Relaxed structures from a DFT study of P on S's site in free-standing monolayer 2H-WS2

They can include metastable forms and reference structures, such as a clean host or a free molecule. Learned potentials proposed many of the starting structures, and made any amorphous part.

A slab (PS71W36, charge +2, net moment 3 μB), relaxed in r2SCAN+rVV10:
108
Lattice="19.0199 0 0 -9.5099 16.4717 0 0 0 19" pbc="T T F"
S 0 1.83 7.934
S 3.179 1.821 7.938
S 6.347 1.826 7.932
S 9.511 1.828 7.93
S 12.674 1.826 7.933
S 15.842 1.82 7.939
S -1.58 4.587 7.941
S 1.58 4.586 7.942
S 4.755 4.575 7.932
S 7.926 4.576 7.929
S 11.095 4.576 7.929
S 14.265 4.576 7.933
S -3.17 7.328 7.933
S 0 7.329 7.936
S 3.17 7.328 7.934
S 6.34 7.322 7.93
S 9.51 7.321 7.929
S 12.68 7.322 7.929
S -4.753 10.066 7.93
S -1.584 10.069 7.932
S 1.585 10.069 7.932
S 4.754 10.066 7.931
S 7.924 10.066 7.93
S 11.096 10.066 7.93
S -6.334 12.808 7.932
S -3.166 12.809 7.931
S 0 12.81 7.932
S 3.167 12.81 7.932
S 6.334 12.808 7.933
S 9.51 12.811 7.933
S -7.912 15.554 7.939
S -4.747 15.552 7.934
S -1.582 15.553 7.931
S 1.582 15.553 7.931
S 4.748 15.551 7.935
S 7.913 15.555 7.941
W 0.001 0.001 9.505
W -1.586 2.744 9.506
W 1.585 2.743 9.506
W 4.763 2.742 9.494
W 7.93 2.746 9.495
W 11.091 2.746 9.495
W 14.258 2.743 9.495
W -3.171 5.499 9.496
W 0 5.507 9.505
W 3.172 5.498 9.496
W 6.341 5.491 9.494
W 9.51 5.49 9.493
W 12.68 5.491 9.494
W -4.757 8.238 9.496
W -1.586 8.242 9.499
W 1.586 8.243 9.499
W 4.757 8.238 9.496
W 7.926 8.236 9.494
W 11.095 8.237 9.494
W -6.337 10.978 9.496
W -3.169 10.982 9.497
W 0 10.982 9.498
W 3.17 10.982 9.497
W 6.338 10.979 9.496
W 9.51 10.979 9.494
W -7.918 13.722 9.495
W -4.75 13.721 9.498
W -1.582 13.725 9.497
W 1.583 13.725 9.498
W 4.75 13.721 9.498
W 7.919 13.721 9.496
W -6.325 16.464 9.502
W -3.163 16.469 9.497
W 0 16.469 9.496
W 3.164 16.469 9.498
W 6.325 16.464 9.503
P -0.001 1.83 11.071
S 3.185 1.826 11.061
S 6.348 1.829 11.06
S 9.511 1.83 11.061
S 12.673 1.829 11.06
S 15.836 1.826 11.062
S -1.588 4.588 11.061
S 1.588 4.587 11.061
S 4.758 4.576 11.058
S 7.926 4.577 11.059
S 11.094 4.577 11.059
S 14.262 4.577 11.058
S -3.173 7.328 11.062
S 0 7.335 11.067
S 3.172 7.327 11.061
S 6.342 7.321 11.059
S 9.51 7.32 11.058
S 12.678 7.321 11.059
S -4.755 10.065 11.062
S -1.585 10.07 11.064
S 1.585 10.071 11.064
S 4.755 10.066 11.062
S 7.925 10.065 11.059
S 11.095 10.065 11.059
S -6.335 12.806 11.061
S -3.166 12.809 11.063
S 0 12.811 11.063
S 3.166 12.809 11.064
S 6.336 12.806 11.061
S 9.51 12.809 11.058
S -7.914 15.548 11.06
S -4.743 15.549 11.064
S 4.743 15.55 11.065
S 7.916 15.548 11.06
S -1.581 15.554 11.063
S 1.581 15.554 11.063

A slab (PS71W36, charge +1, net moment 2 μB), relaxed in r2SCAN+rVV10:
108
Lattice="19.0199 0 0 -9.5099 16.4717 0 0 0 19" pbc="T T F"
S -0.003 1.832 7.941
S 3.184 1.821 7.941
S 6.347 1.824 7.937
S 9.507 1.83 7.934
S 12.676 1.828 7.936
S 15.842 1.816 7.944
S -1.577 4.589 7.944
S 1.579 4.582 7.948
S 4.753 4.576 7.938
S 7.927 4.576 7.934
S 11.093 4.573 7.933
S 14.262 4.577 7.934
S -3.17 7.325 7.936
S -0.001 7.331 7.937
S 3.172 7.328 7.936
S 6.34 7.318 7.935
S 9.508 7.322 7.934
S 12.681 7.323 7.933
S -4.756 10.068 7.934
S -1.582 10.071 7.934
S 1.585 10.067 7.934
S 4.753 10.067 7.934
S 7.927 10.067 7.935
S 11.095 10.063 7.934
S -6.331 12.808 7.937
S -3.166 12.807 7.934
S -0.002 12.812 7.934
S 3.169 12.811 7.934
S 6.335 12.806 7.936
S 9.508 12.813 7.938
S -7.91 15.549 7.941
S -4.75 15.554 7.94
S -1.58 15.555 7.934
S 1.582 15.552 7.934
S 4.745 15.552 7.937
S 7.916 15.558 7.947
W 0.012 0 9.508
W 9.512 -0.001 9.498
W 1.591 2.734 9.508
W 4.766 2.743 9.499
W 7.926 2.746 9.499
W 11.091 2.743 9.497
W 14.261 2.745 9.496
W 17.428 2.749 9.511
W -3.172 5.494 9.496
W 0.001 5.512 9.506
W 3.168 5.501 9.499
W 6.341 5.487 9.499
W 9.512 5.492 9.497
W 12.677 5.492 9.496
W -4.755 8.24 9.497
W -1.587 8.244 9.499
W 1.587 8.239 9.5
W 4.758 8.24 9.499
W 7.923 8.237 9.498
W 11.095 8.233 9.497
W -6.341 10.979 9.499
W -3.168 10.979 9.498
W 0.002 10.985 9.498
W 3.168 10.982 9.498
W 6.338 10.976 9.499
W 9.513 10.982 9.498
W -7.917 13.718 9.498
W -4.746 13.722 9.501
W -1.585 13.726 9.499
W 1.583 13.723 9.498
W 4.753 13.723 9.5
W 7.915 13.723 9.499
W -6.332 16.467 9.505
W -3.161 16.466 9.501
W 3.161 16.469 9.499
W 6.322 16.46 9.506
P -0.005 1.834 11.065
S 3.188 1.826 11.065
S 6.348 1.825 11.063
S 9.509 1.83 11.063
S 12.675 1.83 11.06
S 15.834 1.823 11.063
S -1.586 4.593 11.063
S 1.586 4.584 11.06
S 4.754 4.577 11.061
S 7.928 4.577 11.062
S 11.094 4.574 11.061
S 14.26 4.578 11.059
S -3.172 7.325 11.06
S -0.002 7.339 11.067
S 3.174 7.329 11.064
S 6.341 7.319 11.062
S 9.508 7.322 11.061
S 12.681 7.322 11.06
S -4.756 10.067 11.063
S -1.583 10.072 11.063
S 1.585 10.068 11.063
S 4.753 10.067 11.064
S 7.927 10.066 11.062
S 11.095 10.062 11.062
S -6.332 12.806 11.063
S -3.165 12.806 11.064
S -0.002 12.812 11.063
S 3.168 12.81 11.063
S 6.335 12.804 11.064
S 9.508 12.811 11.061
S -7.913 15.543 11.065
S 4.738 15.55 11.067
S -4.745 15.551 11.065
S -1.578 15.554 11.065
S 1.581 15.551 11.063
S 7.919 15.551 11.06

A slab (PS71W36, charge +1), relaxed in r2SCAN+rVV10:
108
Lattice="19.0199 0 0 -9.5099 16.4717 0 0 0 19" pbc="T T F"
S -0.005 1.827 7.932
S 3.177 1.824 7.938
S 6.351 1.824 7.927
S 9.508 1.827 7.93
S 12.676 1.829 7.935
S 15.849 1.818 7.949
S -1.582 4.594 7.93
S 1.583 4.585 7.94
S 4.749 4.572 7.934
S 7.925 4.577 7.928
S 11.096 4.572 7.929
S 14.26 4.574 7.929
S -3.167 7.326 7.93
S 0 7.328 7.932
S 3.17 7.333 7.929
S 6.341 7.319 7.929
S 9.506 7.318 7.926
S 12.678 7.323 7.925
S -4.754 10.065 7.922
S -1.582 10.073 7.925
S 1.588 10.07 7.93
S 4.751 10.065 7.931
S 7.922 10.067 7.928
S 11.096 10.062 7.923
S -6.333 12.809 7.927
S -3.161 12.809 7.924
S 0.001 12.811 7.929
S 3.168 12.812 7.934
S 6.337 12.807 7.934
S 9.506 12.807 7.927
S -7.907 15.549 7.927
S 4.744 15.55 7.938
S -4.748 15.552 7.929
S -1.579 15.556 7.928
S 1.585 15.553 7.933
S 7.914 15.562 7.948
W 3.181 0.001 9.492
W 12.674 0.003 9.498
W 1.56 2.73 9.501
W 4.773 2.733 9.49
W 7.927 2.75 9.492
W 11.087 2.742 9.494
W 14.267 2.74 9.494
W -1.578 2.775 9.501
W 0.007 5.499 9.495
W 3.169 5.512 9.491
W 6.333 5.486 9.491
W 9.514 5.487 9.49
W 12.679 5.497 9.489
W 15.84 5.492 9.487
W -4.753 8.237 9.487
W 1.582 8.241 9.493
W 4.761 8.235 9.493
W 7.925 8.24 9.49
W 11.09 8.232 9.487
W -1.585 8.251 9.491
W -6.337 10.981 9.485
W -3.171 10.98 9.487
W 0.004 10.981 9.492
W 3.169 10.986 9.495
W 6.333 10.975 9.493
W 9.515 10.976 9.487
W -4.741 13.718 9.488
W -1.582 13.729 9.491
W 1.579 13.722 9.496
W 4.756 13.719 9.498
W 7.922 13.73 9.492
W 11.092 13.716 9.484
W -9.48 16.462 9.499
W -3.167 16.466 9.491
W 0.004 16.468 9.494
W 6.314 16.456 9.507
S -3.17 7.327 11.048
S -4.756 10.066 11.05
S 11.099 10.063 11.049
S -6.334 12.808 11.045
S 9.511 12.805 11.049
S 7.925 15.556 11.049
P -0.004 1.827 11.078
S 3.181 1.827 11.051
S 6.35 1.824 11.055
S 9.506 1.829 11.057
S 12.674 1.833 11.057
S 15.85 1.829 11.051
S -1.59 4.596 11.055
S 1.589 4.585 11.052
S 4.751 4.572 11.05
S 7.925 4.579 11.053
S 11.096 4.576 11.053
S 14.26 4.579 11.051
S -0.004 7.333 11.055
S 3.171 7.332 11.057
S 6.344 7.318 11.054
S 9.509 7.319 11.051
S 12.679 7.325 11.05
S -1.586 10.074 11.055
S 1.586 10.07 11.058
S 4.753 10.063 11.058
S 7.927 10.066 11.052
S -3.164 12.807 11.053
S -0.003 12.809 11.057
S 3.166 12.81 11.06
S 6.341 12.804 11.056
S -7.908 15.541 11.052
S -4.746 15.547 11.051
S 4.737 15.546 11.065
S -1.582 15.555 11.056
S 1.581 15.553 11.06

A slab (PS71W36, net moment 1 μB), relaxed in r2SCAN+rVV10:
108
Lattice="19.0199 0 0 -9.5099 16.4717 0 0 0 19" pbc="T T F"
S 0.001 1.83 7.944
S 3.18 1.818 7.947
S 6.346 1.825 7.939
S 9.51 1.828 7.934
S 12.675 1.826 7.935
S 15.843 1.818 7.945
S -1.578 4.588 7.945
S 1.579 4.587 7.947
S 4.753 4.573 7.939
S 7.925 4.574 7.934
S 11.095 4.575 7.933
S 14.266 4.575 7.936
S -3.169 7.327 7.936
S 0 7.33 7.939
S 3.17 7.326 7.937
S 6.34 7.32 7.934
S 9.51 7.32 7.932
S 12.68 7.321 7.933
S -4.753 10.067 7.934
S -1.584 10.07 7.935
S 1.585 10.07 7.934
S 4.754 10.066 7.933
S 7.925 10.066 7.933
S 11.096 10.067 7.934
S -6.333 12.809 7.938
S -3.166 12.81 7.936
S 0 12.811 7.935
S 3.167 12.809 7.934
S 6.335 12.808 7.936
S 9.511 12.813 7.937
S -7.909 15.555 7.947
S -4.747 15.552 7.941
S -1.582 15.554 7.936
S 1.582 15.554 7.934
S 4.748 15.552 7.938
S 7.912 15.555 7.946
W 1.59 2.747 9.512
W 4.764 2.741 9.5
W 7.929 2.744 9.498
W 11.092 2.744 9.496
W 14.258 2.742 9.496
W 17.43 2.748 9.51
W -3.171 5.498 9.497
W 0 5.508 9.507
W 3.171 5.499 9.499
W 6.34 5.49 9.497
W 9.51 5.49 9.495
W 12.68 5.49 9.495
W -4.756 8.239 9.497
W -1.585 8.243 9.499
W 1.586 8.243 9.499
W 4.757 8.238 9.497
W 7.926 8.235 9.495
W 11.095 8.235 9.495
W -6.338 10.978 9.498
W -3.168 10.981 9.498
W 0.001 10.983 9.498
W 3.17 10.982 9.497
W 6.339 10.978 9.496
W 9.51 10.981 9.496
W -7.917 13.721 9.499
W -4.748 13.722 9.502
W -1.582 13.725 9.499
W 1.583 13.725 9.498
W 4.75 13.722 9.498
W 7.919 13.722 9.498
W -9.508 16.466 9.511
W -6.324 16.463 9.509
W -3.163 16.468 9.502
W 0.001 16.47 9.498
W 3.164 16.468 9.498
W 6.325 16.462 9.506
P -0.001 1.83 11.055
S 3.186 1.825 11.065
S 6.349 1.828 11.063
S 9.511 1.83 11.061
S 12.673 1.828 11.059
S 15.835 1.824 11.062
S -1.588 4.591 11.062
S 1.587 4.591 11.063
S 4.756 4.576 11.06
S 7.927 4.576 11.059
S 11.095 4.576 11.057
S 14.263 4.576 11.057
S -3.172 7.327 11.06
S 0 7.338 11.065
S 3.172 7.329 11.061
S 6.342 7.321 11.058
S 9.51 7.32 11.057
S 12.679 7.321 11.058
S -4.754 10.065 11.061
S -1.584 10.071 11.062
S 1.586 10.071 11.062
S 4.755 10.066 11.06
S 7.925 10.065 11.058
S 11.095 10.064 11.059
S -6.334 12.805 11.062
S -3.165 12.808 11.064
S 0.001 12.811 11.062
S 3.167 12.808 11.061
S 6.335 12.805 11.06
S 9.51 12.81 11.059
S -7.913 15.546 11.064
S -4.74 15.548 11.068
S 4.741 15.548 11.064
S 7.913 15.547 11.062
S -1.579 15.553 11.064
S 1.582 15.553 11.061

A slab (PS71W36, charge +1), relaxed in HSE06:
108
Lattice="18.9535 0 0 -9.4768 16.4142 0 0 0 19" pbc="T T F"
S -0.009 1.818 7.918
S 3.168 1.822 7.929
S 6.33 1.817 7.924
S 9.473 1.822 7.931
S 12.632 1.824 7.931
S 15.798 1.814 7.945
S -1.581 4.584 7.909
S 1.583 4.568 7.928
S 4.733 4.556 7.934
S 7.896 4.562 7.929
S 11.055 4.556 7.928
S 14.204 4.558 7.922
S -3.158 7.301 7.924
S 0 7.302 7.926
S 3.16 7.308 7.924
S 6.319 7.293 7.929
S 9.471 7.292 7.926
S 12.632 7.299 7.921
S -4.739 10.031 7.921
S -1.577 10.039 7.921
S 1.584 10.034 7.927
S 4.735 10.029 7.93
S 7.894 10.032 7.928
S 11.058 10.026 7.922
S -6.312 12.764 7.924
S -3.15 12.765 7.921
S 0 12.767 7.929
S 3.158 12.769 7.933
S 6.317 12.763 7.932
S 9.471 12.758 7.922
S -7.877 15.488 7.91
S -4.732 15.499 7.927
S -1.574 15.504 7.928
S 1.581 15.5 7.933
S 4.726 15.495 7.932
S 7.89 15.51 7.946
W 3.159 0.003 9.48
W 12.634 0.005 9.493
W 1.542 2.714 9.478
W 4.756 2.72 9.485
W 7.896 2.74 9.489
W 11.049 2.732 9.489
W 14.217 2.736 9.486
W -1.562 2.785 9.484
W 0.003 5.47 9.479
W 3.155 5.494 9.484
W 6.313 5.468 9.488
W 9.479 5.469 9.487
W 12.634 5.479 9.482
W 15.783 5.468 9.476
W -4.739 8.208 9.48
W -1.58 8.223 9.481
W 1.579 8.21 9.486
W 4.741 8.204 9.489
W 7.896 8.21 9.487
W 11.051 8.204 9.483
W -6.317 10.942 9.48
W -3.159 10.942 9.482
W 0.003 10.942 9.486
W 3.159 10.947 9.49
W 6.312 10.938 9.489
W 9.482 10.937 9.483
W -4.725 13.67 9.482
W -1.578 13.681 9.486
W 1.575 13.676 9.491
W 4.742 13.674 9.493
W 7.899 13.68 9.487
W 11.048 13.67 9.476
W -9.425 16.405 9.484
W -3.156 16.412 9.486
W 0.003 16.412 9.49
W 6.288 16.397 9.499
S 3.158 1.823 11.036
S 9.473 1.823 11.049
S 12.634 1.83 11.048
S 15.807 1.829 11.032
S -1.584 4.581 11.046
S 1.578 4.559 11.035
S 4.729 4.554 11.04
S 7.896 4.563 11.047
S 11.058 4.56 11.044
S 14.21 4.564 11.04
S -3.158 7.298 11.034
S -0.005 7.298 11.038
S 6.321 7.292 11.047
S 9.475 7.294 11.044
S 12.635 7.3 11.042
S -4.739 10.03 11.04
S -1.58 10.037 11.044
S 1.58 10.032 11.047
S 4.736 10.028 11.049
S 7.899 10.032 11.045
S 11.06 10.027 11.042
S -6.315 12.766 11.034
S -3.154 12.762 11.045
S -0.004 12.764 11.048
S 6.322 12.762 11.049
S 9.478 12.76 11.041
S -7.88 15.487 11.046
S -4.738 15.496 11.038
S -1.578 15.502 11.048
S 7.908 15.51 11.032
P -0.009 1.819 11.091
S 6.325 1.818 11.051
S 3.157 7.305 11.05
S 3.157 12.767 11.05
S 1.579 15.5 11.051
S 4.723 15.493 11.059

A slab (PS71W36, net moment 1 μB), relaxed in HSE06:
108
Lattice="18.9535 0 0 -9.4768 16.4142 0 0 0 19" pbc="T T F"
S 3.17 1.811 7.949
S 6.323 1.82 7.942
S 9.476 1.823 7.939
S 12.63 1.821 7.94
S 15.784 1.812 7.948
S -1.574 4.575 7.948
S 1.574 4.574 7.949
S 4.736 4.558 7.943
S 7.897 4.559 7.939
S 11.056 4.559 7.938
S 14.217 4.559 7.942
S -3.159 7.301 7.941
S 0 7.303 7.943
S 3.159 7.301 7.941
S 6.318 7.295 7.939
S 9.477 7.295 7.938
S 12.636 7.295 7.938
S -4.738 10.031 7.939
S -1.579 10.034 7.939
S 1.579 10.034 7.939
S 4.738 10.031 7.938
S 7.897 10.031 7.938
S 11.056 10.031 7.939
S -6.312 12.763 7.942
S -3.156 12.765 7.94
S 0 12.767 7.939
S 3.156 12.765 7.938
S 6.313 12.763 7.94
S 9.477 12.769 7.942
S -7.881 15.499 7.949
S -4.731 15.498 7.944
S -1.577 15.5 7.94
S 1.576 15.5 7.939
S 4.731 15.498 7.943
S 7.882 15.499 7.949
S 0 1.824 7.954
W 9.477 -0.001 9.498
W 1.594 2.743 9.511
W 4.747 2.732 9.5
W 7.9 2.735 9.498
W 11.053 2.735 9.497
W 14.206 2.732 9.498
W 17.359 2.744 9.511
W -3.16 5.48 9.498
W 0 5.489 9.508
W 3.16 5.481 9.499
W 6.318 5.471 9.497
W 9.477 5.472 9.496
W 12.635 5.472 9.497
W -4.74 8.21 9.497
W -1.581 8.214 9.5
W 1.58 8.215 9.499
W 4.74 8.21 9.497
W 7.897 8.207 9.496
W 11.056 8.207 9.496
W -6.316 10.94 9.498
W -3.158 10.943 9.498
W 0 10.945 9.498
W 3.158 10.943 9.497
W 6.316 10.94 9.497
W 9.477 10.943 9.497
W -7.89 13.673 9.5
W -4.732 13.674 9.501
W -1.578 13.677 9.498
W 1.578 13.677 9.498
W 4.732 13.674 9.499
W 7.89 13.673 9.499
W -6.303 16.406 9.508
W -3.152 16.411 9.501
W 3.152 16.411 9.499
W 6.303 16.405 9.507
W 9.477 16.398 9.511
P -0.001 1.824 11.019
S 3.179 1.817 11.062
S 6.326 1.822 11.058
S 9.477 1.823 11.057
S 12.628 1.822 11.057
S 15.774 1.817 11.06
S -1.584 4.58 11.061
S 1.583 4.58 11.061
S 4.74 4.561 11.056
S 7.898 4.56 11.055
S 11.055 4.56 11.054
S 14.213 4.561 11.055
S -3.162 7.303 11.057
S 0 7.312 11.061
S 3.161 7.303 11.057
S 6.319 7.296 11.055
S 9.477 7.295 11.054
S 12.634 7.296 11.054
S -4.738 10.031 11.057
S -1.579 10.036 11.058
S 1.58 10.036 11.057
S 4.738 10.031 11.056
S 7.897 10.029 11.055
S 11.056 10.029 11.055
S -6.312 12.76 11.058
S -3.154 12.764 11.059
S 0 12.766 11.057
S 3.155 12.764 11.057
S 6.312 12.76 11.057
S 9.476 12.764 11.056
S -7.881 15.488 11.061
S -4.724 15.494 11.062
S -1.575 15.5 11.058
S 1.575 15.5 11.057
S 4.723 15.494 11.061
S 7.881 15.489 11.061

A slab (PS71W36, charge -1), relaxed in r2SCAN+rVV10:
108
Lattice="19.0199 0 0 -9.5099 16.4717 0 0 0 19" pbc="T T F"
S 0.001 1.83 7.897
S 3.175 1.821 7.908
S 6.343 1.826 7.915
S 9.511 1.827 7.918
S 12.678 1.826 7.915
S 15.846 1.821 7.909
S -1.579 4.584 7.909
S 1.58 4.583 7.909
S 4.754 4.575 7.912
S 7.925 4.573 7.917
S 11.095 4.573 7.917
S 14.266 4.575 7.912
S -3.167 7.324 7.914
S 0.001 7.326 7.914
S 3.169 7.324 7.915
S 6.339 7.321 7.917
S 9.51 7.32 7.917
S 12.682 7.321 7.916
S -4.752 10.067 7.918
S -1.583 10.069 7.919
S 1.585 10.069 7.919
S 4.753 10.067 7.918
S 7.924 10.066 7.916
S 11.097 10.067 7.916
S -6.335 12.81 7.914
S -3.166 12.81 7.919
S 0.001 12.811 7.921
S 3.168 12.811 7.92
S 6.336 12.811 7.915
S 9.511 12.812 7.912
S -7.915 15.557 7.908
S -4.749 15.553 7.914
S -1.582 15.554 7.919
S 1.584 15.554 7.92
S 4.751 15.553 7.915
S 7.915 15.557 7.909
W 0.001 0.012 9.468
W -1.573 2.739 9.468
W 1.574 2.738 9.469
W 4.755 2.743 9.471
W 7.925 2.743 9.479
W 11.096 2.743 9.479
W 14.266 2.743 9.472
W -3.168 5.491 9.471
W 0 5.496 9.474
W 3.168 5.491 9.472
W 6.338 5.489 9.477
W 9.51 5.489 9.479
W 12.682 5.489 9.476
W -4.752 8.236 9.479
W -1.583 8.238 9.479
W 1.584 8.238 9.479
W 4.753 8.236 9.479
W 7.925 8.236 9.479
W 11.096 8.236 9.478
W -6.338 10.982 9.479
W -3.168 10.981 9.481
W 0.001 10.982 9.483
W 3.169 10.981 9.482
W 6.339 10.982 9.479
W 9.51 10.983 9.476
W -7.922 13.728 9.471
W -4.752 13.726 9.479
W -1.583 13.725 9.483
W 1.585 13.725 9.483
W 4.753 13.726 9.48
W 7.924 13.728 9.472
W -6.335 16.469 9.473
W -3.168 16.469 9.479
W 0.001 16.47 9.482
W 3.169 16.469 9.48
W 6.336 16.469 9.474
S 3.159 1.831 11.032
S 6.336 1.829 11.039
S 9.511 1.83 11.043
S 12.685 1.83 11.04
S 15.862 1.832 11.032
S -1.58 4.565 11.033
S 1.581 4.565 11.032
S 4.749 4.572 11.034
S 7.923 4.574 11.04
S 11.097 4.574 11.04
S 14.271 4.572 11.034
S -3.167 7.317 11.039
S 0 7.32 11.041
S 3.168 7.316 11.04
S 6.339 7.319 11.04
S 9.511 7.32 11.04
S 12.682 7.319 11.04
S -4.754 10.065 11.042
S -1.585 10.065 11.044
S 1.586 10.065 11.045
S 4.756 10.066 11.043
S 7.926 10.068 11.04
S 11.095 10.068 11.04
S -6.341 12.815 11.039
S -3.17 12.811 11.044
S 0.001 12.811 11.047
S 3.171 12.811 11.045
S 6.343 12.815 11.04
S 9.511 12.818 11.034
S -7.931 15.565 11.031
S -4.756 15.557 11.041
S -1.585 15.556 11.045
S 1.586 15.556 11.045
S 4.756 15.557 11.041
S 7.932 15.565 11.032
P 0 1.829 11.103

A slab (PS71W36, charge -1), relaxed in HSE06:
108
Lattice="18.9535 0 0 -9.4768 16.4142 0 0 0 19" pbc="T T F"
S 0 1.824 7.901
S 3.164 1.815 7.912
S 6.32 1.82 7.919
S 9.477 1.822 7.923
S 12.634 1.82 7.919
S 15.789 1.815 7.912
S -1.574 4.569 7.912
S 1.574 4.569 7.913
S 4.738 4.559 7.917
S 7.897 4.558 7.922
S 11.056 4.558 7.922
S 14.216 4.559 7.917
S -3.157 7.299 7.919
S 0 7.3 7.919
S 3.157 7.299 7.919
S 6.317 7.296 7.922
S 9.477 7.295 7.922
S 12.637 7.296 7.922
S -4.737 10.032 7.923
S -1.578 10.033 7.923
S 1.579 10.033 7.923
S 4.737 10.032 7.923
S 7.896 10.031 7.922
S 11.057 10.031 7.922
S -6.314 12.766 7.919
S -3.156 12.766 7.923
S 0 12.767 7.924
S 3.157 12.766 7.923
S 6.314 12.766 7.919
S 9.477 12.767 7.917
S -7.887 15.502 7.912
S -4.734 15.5 7.919
S -1.578 15.5 7.923
S 1.578 15.5 7.923
S 4.734 15.5 7.919
S 7.886 15.502 7.912
W 0 0.01 9.466
W 9.477 -0.001 9.481
W -1.571 2.731 9.466
W 1.571 2.73 9.466
W 4.738 2.733 9.472
W 7.897 2.734 9.479
W 11.057 2.734 9.479
W 14.216 2.733 9.472
W -3.157 5.472 9.472
W 0 5.476 9.473
W 3.157 5.472 9.472
W 6.316 5.47 9.477
W 9.477 5.47 9.479
W 12.637 5.47 9.477
W -4.736 8.208 9.479
W -1.578 8.209 9.479
W 1.578 8.209 9.479
W 4.737 8.208 9.479
W 7.897 8.207 9.479
W 11.057 8.207 9.479
W -6.316 10.944 9.479
W -3.158 10.943 9.481
W 0 10.944 9.482
W 3.158 10.943 9.481
W 6.316 10.944 9.479
W 9.477 10.945 9.477
W -7.895 13.68 9.472
W -4.736 13.678 9.479
W -1.578 13.678 9.482
W 1.579 13.678 9.482
W 4.736 13.678 9.479
W 7.896 13.68 9.472
W -6.314 16.412 9.473
W -3.157 16.412 9.479
W 3.158 16.412 9.479
W 6.314 16.412 9.473
S 3.147 1.825 11.028
S 6.313 1.823 11.035
S 9.477 1.824 11.037
S 12.64 1.823 11.035
S 15.808 1.826 11.027
S -1.575 4.548 11.027
S 1.575 4.548 11.027
S 4.733 4.556 11.03
S 7.895 4.559 11.036
S 11.058 4.558 11.036
S 14.221 4.556 11.03
S -3.156 7.291 11.035
S 0 7.294 11.036
S 3.156 7.291 11.035
S 6.316 7.294 11.036
S 9.477 7.295 11.036
S 12.637 7.294 11.036
S -4.738 10.031 11.038
S -1.579 10.031 11.039
S 1.58 10.03 11.039
S 4.738 10.031 11.038
S 7.898 10.033 11.036
S 11.056 10.033 11.036
S -6.32 12.77 11.035
S -3.159 12.767 11.039
S 0 12.766 11.041
S 3.159 12.767 11.039
S 6.32 12.771 11.035
S 9.477 12.773 11.03
S -7.905 15.512 11.027
S -4.74 15.503 11.036
S -1.58 15.502 11.039
S 1.58 15.502 11.039
S 4.74 15.503 11.036
S 7.905 15.512 11.027
P 0 1.823 11.099

A slab (PS71W36, charge -2, net moment 1 μB), relaxed in r2SCAN+rVV10:
108
Lattice="19.0199 0 0 -9.5099 16.4717 0 0 0 19" pbc="T T F"
S -0.001 1.829 7.899
S 3.172 1.822 7.908
S 6.34 1.826 7.914
S 9.51 1.828 7.917
S 12.68 1.827 7.915
S 15.846 1.822 7.909
S -1.579 4.581 7.909
S 1.578 4.581 7.91
S 4.753 4.573 7.912
S 7.925 4.574 7.916
S 11.095 4.573 7.915
S 14.268 4.573 7.913
S -3.168 7.322 7.913
S 0 7.324 7.915
S 3.168 7.322 7.913
S 6.337 7.32 7.916
S 9.51 7.319 7.916
S 12.682 7.32 7.916
S -4.754 10.064 7.917
S -1.584 10.067 7.918
S 1.583 10.067 7.918
S 4.754 10.065 7.917
S 7.924 10.067 7.916
S 11.095 10.067 7.916
S -6.336 12.812 7.914
S -3.169 12.81 7.918
S 0 12.81 7.919
S 3.168 12.811 7.918
S 6.336 12.811 7.913
S 9.51 12.812 7.911
S -7.918 15.557 7.91
S -4.752 15.553 7.913
S -1.584 15.555 7.918
S 1.583 15.555 7.918
S 4.752 15.553 7.915
S 7.915 15.558 7.911
W 0 0.015 9.469
W 3.174 -0.001 9.471
W 9.51 -0.001 9.477
W 15.845 0 9.473
W -1.574 2.737 9.469
W 1.572 2.736 9.468
W 4.752 2.741 9.468
W 7.923 2.743 9.475
W 11.097 2.743 9.475
W 14.267 2.741 9.47
W -3.166 5.491 9.469
W -0.001 5.494 9.472
W 3.166 5.491 9.469
W 6.338 5.488 9.473
W 9.51 5.49 9.475
W 12.682 5.488 9.473
W -4.752 8.233 9.475
W -1.586 8.236 9.476
W 1.586 8.235 9.476
W 4.751 8.234 9.475
W 7.924 8.234 9.475
W 11.095 8.234 9.475
W -6.338 10.984 9.475
W -3.17 10.98 9.477
W 0 10.981 9.478
W 3.169 10.981 9.478
W 6.338 10.984 9.475
W 9.51 10.984 9.473
W -7.924 13.727 9.468
W -4.754 13.727 9.475
W -1.585 13.725 9.478
W 1.584 13.725 9.479
W 4.755 13.725 9.476
W 7.923 13.726 9.469
W -3.171 16.469 9.475
W 3.17 16.47 9.476
S 3.159 1.831 11.029
S 6.334 1.83 11.033
S 9.51 1.83 11.035
S 12.685 1.83 11.034
S 15.86 1.831 11.031
S -1.58 4.565 11.03
S 1.579 4.564 11.029
S 4.749 4.571 11.028
S 7.924 4.575 11.033
S 11.096 4.574 11.034
S 14.271 4.571 11.029
S -3.168 7.316 11.035
S 0 7.319 11.035
S 3.168 7.316 11.035
S 6.337 7.318 11.033
S 9.51 7.319 11.034
S 12.681 7.319 11.033
S -4.755 10.063 11.035
S -1.585 10.065 11.037
S 1.584 10.065 11.037
S 4.756 10.064 11.036
S 7.925 10.068 11.033
S 11.094 10.068 11.032
S -6.342 12.816 11.033
S -3.172 12.811 11.037
S 0 12.81 11.039
S 3.171 12.811 11.037
S 6.342 12.815 11.034
S 9.51 12.817 11.03
S -7.932 15.565 11.027
S -4.757 15.556 11.035
S -1.586 15.557 11.037
S 1.584 15.557 11.037
S 4.756 15.555 11.036
S 7.932 15.565 11.028
P -0.001 1.829 11.101
